Relaxed surfaces of Zr5Pb3Si (P63/mcm)

Miller indices refer to the conventional cell with roughly a = 8.7 Å, c = 5.9 Å. A slab's termination, or an adsorbate's site, needn't be the most stable one. Unless it was free, the lattice is the bulk crystal's, which may come from another functional.

A (10-10) slab (12 Pb, 4 Si and 20 Zr atoms), relaxed in r2SCAN:
36
Lattice="5.9387 0 0 0 8.7796 0 0 0 28.6033" pbc="T T F"
Pb 1.485 2.596 7.414
Pb 4.454 6.183 7.414
Zr 0 0 8.059
Zr 2.969 0 8.059
Zr 4.454 3.254 8.534
Zr 1.485 5.525 8.534
Si 0 4.39 10.438
Si 2.969 4.39 10.438
Pb 4.454 0.957 10.533
Zr 1.485 2.148 10.547
Zr 4.454 6.632 10.547
Pb 1.485 7.823 10.533
Zr 4.454 3.309 12.414
Zr 1.485 5.471 12.414
Zr 0 0 13.041
Zr 2.969 0 13.041
Pb 1.485 2.648 13.518
Pb 4.454 6.132 13.518
Pb 4.454 1.742 15.085
Pb 1.485 7.037 15.085
Zr 0 4.39 15.562
Zr 2.969 4.39 15.562
Zr 1.485 1.081 16.189
Zr 4.454 7.698 16.189
Zr 4.454 2.242 18.056
Pb 1.485 3.433 18.07
Pb 4.454 5.347 18.07
Zr 1.485 6.538 18.056
Si 0 0 18.165
Si 2.969 0 18.165
Zr 1.485 1.135 20.07
Zr 4.454 7.644 20.07
Zr 0 4.39 20.545
Zr 2.969 4.39 20.545
Pb 4.454 1.793 21.19
Pb 1.485 6.986 21.19

A (11-20) slab (18 Pb, 6 Si and 30 Zr atoms), relaxed in r2SCAN:
54
Lattice="5.9387 0 0 0 15.2068 0 0 0 28.2452" pbc="T T F"
Zr 4.454 0 7.777
Pb 4.454 2.989 7.878
Pb 4.454 12.217 7.878
Zr 1.485 2.181 8.702
Zr 1.485 13.026 8.702
Pb 4.454 7.603 8.788
Si 0.226 0 9.657
Si 2.744 0 9.657
Zr 3.009 4.965 9.742
Zr 5.899 4.965 9.742
Zr 3.009 10.242 9.742
Zr 5.899 10.242 9.742
Pb 1.485 7.603 10.416
Zr 4.454 1.82 10.822
Zr 4.454 13.387 10.822
Pb 1.485 2.989 11.515
Pb 1.485 12.218 11.515
Zr 4.454 7.603 11.912
Zr 1.485 0 12.004
Pb 4.454 4.596 12.411
Pb 4.454 10.611 12.411
Zr 1.485 5.704 12.948
Zr 1.485 9.503 12.948
Pb 4.454 0 13.194
Zr 0 2.53 14.123
Zr 2.969 2.53 14.123
Si 0 7.603 14.123
Si 2.969 7.603 14.123
Zr 0 12.677 14.123
Zr 2.969 12.677 14.123
Pb 1.485 0 15.051
Zr 4.454 5.704 15.297
Zr 4.454 9.503 15.297
Pb 1.485 4.596 15.834
Pb 1.485 10.611 15.834
Zr 4.454 0 16.242
Zr 1.485 7.603 16.333
Pb 4.454 2.989 16.73
Pb 4.454 12.218 16.73
Zr 1.485 1.82 17.423
Zr 1.485 13.387 17.423
Pb 4.454 7.603 17.829
Zr 0.04 4.965 18.503
Zr 2.93 4.965 18.503
Zr 0.04 10.242 18.503
Zr 2.93 10.242 18.503
Si 3.195 0 18.588
Si 5.713 0 18.588
Zr 4.454 2.181 19.543
Pb 1.485 7.603 19.457
Zr 4.454 13.026 19.543
Pb 1.485 2.989 20.368
Pb 1.485 12.217 20.368
Zr 1.485 0 20.468

A (0001) slab (24 Pb, 8 Si and 40 Zr atoms), relaxed in r2SCAN:
72
Lattice="8.7796 0 0 0 15.2068 0 0 0 26.8775" pbc="T T F"
Zr 4.412 2.512 7.765
Zr 0.032 10.153 7.753
Si 3.964 7.598 7.869
Pb 1.619 2.933 8.684
Pb 1.771 12.356 8.689
Pb 5.356 15.103 8.73
Pb 6.266 4.592 8.791
Pb 0.941 7.528 8.819
Pb 6.106 10.722 8.767
Zr 6.51 7.689 9.076
Zr 7.625 1.877 9.243
Zr 3.374 5.409 9.18
Zr 3.267 9.724 9.204
Zr 2.268 0.039 9.265
Zr 7.704 13.294 9.261
Zr 0.065 5.02 10.294
Zr 4.394 12.705 10.326
Si 4.286 7.594 10.407
Zr 4.393 2.5 10.498
Zr 0.038 10.176 10.471
Si 0.022 0.01 10.554
Zr 5.502 5.661 11.917
Pb 7.861 7.566 11.851
Zr 5.522 9.529 11.892
Zr 6.529 0.011 12.007
Zr 1.15 1.96 11.978
Pb 7.076 3.036 11.974
Pb 2.633 4.594 11.985
Zr 2.116 7.613 11.957
Pb 2.7 10.651 11.994
Pb 6.997 12.212 11.98
Zr 1.121 13.241 11.97
Pb 3.489 15.162 12.002
Zr 4.403 2.522 13.428
Zr 8.766 5.082 13.45
Si 4.384 7.604 13.414
Zr 8.766 10.121 13.36
Si 0.006 -0.001 13.464
Zr 4.403 12.689 13.517
Pb 1.757 3.009 14.893
Pb 6.093 4.567 14.903
Zr 3.24 5.643 14.899
Pb 0.901 7.648 14.876
Zr 6.641 7.592 14.871
Zr 3.269 9.569 14.908
Pb 6.173 10.598 14.897
Pb 1.69 12.159 14.884
Zr 2.274 15.197 14.92
Pb 5.309 0.038 15.027
Zr 7.667 1.942 14.961
Zr 7.647 13.281 14.985
Si 4.368 7.593 16.323
Zr 8.777 5.104 16.38
Zr 4.352 12.635 16.406
Si 0.104 0.01 16.47
Zr 4.325 2.583 16.584
Zr 8.775 10.106 16.551
Zr 5.544 5.726 17.634
Zr 2.122 7.564 17.612
Zr 5.465 9.516 17.616
Zr 1.016 2.194 17.698
Zr 1.123 13.086 17.673
Zr 6.659 15.121 17.801
Pb 3.448 0.076 18.059
Pb 6.903 3.011 18.087
Pb 7.814 7.707 18.147
Pb 7.064 12.088 18.111
Pb 2.771 4.671 18.193
Pb 2.619 10.454 18.189
Si 0.426 0.006 19.009
Zr 8.758 5.092 19.113
Zr 4.358 12.657 19.124

A (21-30) slab (24 Pb, 8 Si and 40 Zr atoms), relaxed in r2SCAN with the first 28 atoms held:
72
Lattice="5.9387 0 0 0 23.2287 0 0 0 28.1569" pbc="T T F"
Zr 1.485 22.778 11.911
Pb 1.485 13.973 12.035
Zr 1.485 17.014 11.96
Pb 1.485 9.301 12.114
Si 0 1.659 12.642
Si 2.969 1.659 12.642
Pb 4.454 12.574 13.248
Pb 4.454 17.247 13.169
Zr 4.454 9.533 13.323
Zr 4.454 3.769 13.372
Zr 0 19.91 13.599
Zr 2.969 19.91 13.599
Pb 1.485 4.932 13.775
Zr 1.485 11.643 14.054
Zr 4.454 23.2 14.103
Pb 4.454 6.682 14.381
Zr 0 14.933 14.557
Zr 2.969 14.933 14.557
Zr 1.485 2.081 14.834
Zr 1.485 7.845 14.785
Pb 1.485 22.269 14.909
Pb 1.485 17.597 14.988
Si 0 9.955 15.515
Si 2.969 9.955 15.515
Pb 4.454 2.314 16.043
Pb 4.454 20.87 16.121
Zr 4.454 12.065 16.246
Zr 4.454 17.829 16.197
Pb 4.454 19.273 7.379
Zr 4.454 16.289 7.815
Zr 1.485 18.564 8.355
Pb 4.454 13.332 8.492
Zr 0.015 21.52 8.894
Zr 2.954 21.52 8.894
Pb 1.485 0.968 9.116
Zr 1.485 14.259 9.137
Si 0.219 16.578 9.673
Si 2.751 16.578 9.673
Pb 4.454 4.288 10.287
Pb 4.454 8.948 10.267
Zr 4.454 1.217 10.456
Zr 4.454 18.591 10.484
Zr 3.013 11.696 10.694
Zr 5.895 11.696 10.694
Pb 1.485 19.85 10.977
Zr 1.485 3.322 11.172
Zr 4.454 15.014 11.178
Pb 4.454 21.601 11.528
Zr 3.021 6.568 11.687
Zr 5.887 6.568 11.687
Zr 0.052 5.046 16.47
Zr 2.917 5.046 16.47
Pb 1.485 13.242 16.629
Zr 4.454 8.293 16.985
Zr 1.485 19.829 16.979
Pb 4.454 14.993 17.18
Zr 0.043 23.147 17.463
Zr 2.926 23.147 17.463
Zr 1.485 10.397 17.701
Zr 1.485 16.253 17.673
Pb 1.485 2.666 17.89
Pb 1.485 7.327 17.87
Si 3.188 18.266 18.484
Si 5.72 18.266 18.484
Pb 4.454 10.646 19.041
Zr 4.454 20.584 19.02
Zr 2.985 13.323 19.263
Zr 5.924 13.323 19.263
Pb 1.485 21.511 19.665
Zr 4.454 16.28 19.802
Zr 1.485 18.554 20.342
Pb 1.485 15.57 20.777
